Relaxed crystal structures

RbScCl4 (Cmcm), relaxed in r2SCAN+rVV10:
{"group": "Cmcm", "cell": {"a": 5.093, "b": 14.139, "c": 9.743}, "sites": [["Rb", "4c", 0, 0.2864, 0.25], ["Sc", "4a", 0, 0, 0], ["Cl", "4b", 0, 0.5, 0], ["Cl", "4c", 0, 0.0469, 0.25], ["Cl", "8f", 0, 0.1663, 0.5552]]}

RbGaF4 (Cmcm), relaxed in r2SCAN+rVV10:
{"group": "Cmcm", "cell": {"a": 3.877, "b": 12.622, "c": 7.621}, "sites": [["Rb", "4c", 0, 0.2715, 0.25], ["Ga", "4a", 0, 0, 0], ["F", "4b", 0, 0.5, 0], ["F", "4c", 0, 0.0296, 0.25], ["F", "8f", 0, 0.1425, 0.5405]]}

RbBH4 (F-43m), relaxed in r2SCAN+rVV10:
{"group": "F-43m", "cell": {"a": 6.861}, "sites": [["Rb", "4a", 0, 0, 0], ["B", "4b", 0.5, 0.5, 0.5], ["H", "16e", 0.6031, 0.6031, 0.6031]]}

RbN4Cl (P-4m2), relaxed in r2SCAN+rVV10:
{"group": "P-4m2", "cell": {"a": 4.545, "c": 8.004}, "sites": [["Rb", "1a", 0, 0, 0], ["Cl", "1b", 0.5, 0.5, 0], ["N", "4j", 0.3798, 0, 0.3596]]}

RbScH4 (P4/mmm), relaxed in r2SCAN:
{"group": "P4/mmm", "cell": {"a": 3.885, "c": 6.626}, "sites": [["Rb", "1d", 0.5, 0.5, 0.5], ["Sc", "1a", 0, 0, 0], ["H", "2f", 0, 0.5, 0], ["H", "2g", 0, 0, 0.2951]]}

RbYH4 (R-3m), relaxed in r2SCAN:
{"group": "R-3m", "cell": {"a": 3.922, "c": 22.677}, "sites": [["Rb", "3b", 0, 0, 0.5], ["Y", "3a", 0, 0, 0], ["H", "6c", 0, 0, 0.0951], ["H", "6c", 0, 0, 0.3411]]}

RbYSe4 (P4/nbm), relaxed in r2SCAN+rVV10:
{"group": "P4/nbm", "origin": 2, "cell": {"a": 6.256, "c": 8.497}, "sites": [["Y", "2a", 0.25, 0.25, 0], ["Rb", "2b", 0.25, 0.25, 0.5], ["Se", "8m", 0.6143, 0.3857, 0.2011]]}

RbN4Br (P4/mmm), relaxed in r2SCAN+rVV10:
{"group": "P4/mmm", "cell": {"a": 4.756, "c": 6.809}, "sites": [["Rb", "1a", 0, 0, 0], ["N", "4i", 0, 0.5, 0.4196], ["Br", "1c", 0.5, 0.5, 0]]}

RbN4Br (I4/mmm), relaxed in r2SCAN+rVV10:
{"group": "I4/mmm", "cell": {"a": 4.764, "c": 13.381}, "sites": [["Rb", "2a", 0, 0, 0], ["Br", "2b", 0, 0, 0.5], ["N", "8g", 0, 0.5, 0.2091]]}

RbAuN4 (I4/mmm), relaxed in r2SCAN:
{"group": "I4/mmm", "cell": {"a": 4.848, "c": 13.912}, "sites": [["Rb", "2a", 0, 0, 0], ["Au", "2b", 0, 0, 0.5], ["N", "8g", 0, 0.5, 0.2106]]}

RbScF4 (P4/mmm), relaxed in r2SCAN:
{"group": "P4/mmm", "cell": {"a": 4.026, "c": 6.657}, "sites": [["Rb", "1d", 0.5, 0.5, 0.5], ["Sc", "1a", 0, 0, 0], ["F", "2f", 0, 0.5, 0], ["F", "2g", 0, 0, 0.297]]}

RbYBr4 (Cmc21), relaxed in r2SCAN:
{"group": "Cmc2_1", "cell": {"a": 5.639, "b": 20.688, "c": 7.836}, "sites": [["Rb", "4a", 0.5, 0.3386, 0.46], ["Y", "4a", 0, 0.408, 0.0201], ["Br", "4a", 0, 0.3398, 0.7284], ["Br", "4a", 0, 0.2988, 0.2151], ["Br", "4a", 0, 0.4704, 0.3525], ["Br", "4a", 0.5, 0.4183, 0.0369]]}

RbScF4 (P4/mmm), relaxed in r2SCAN+rVV10:
{"group": "P4/mmm", "cell": {"a": 4.01, "c": 6.596}, "sites": [["Rb", "1d", 0.5, 0.5, 0.5], ["Sc", "1a", 0, 0, 0], ["F", "2f", 0, 0.5, 0], ["F", "2g", 0, 0, 0.2993]]}
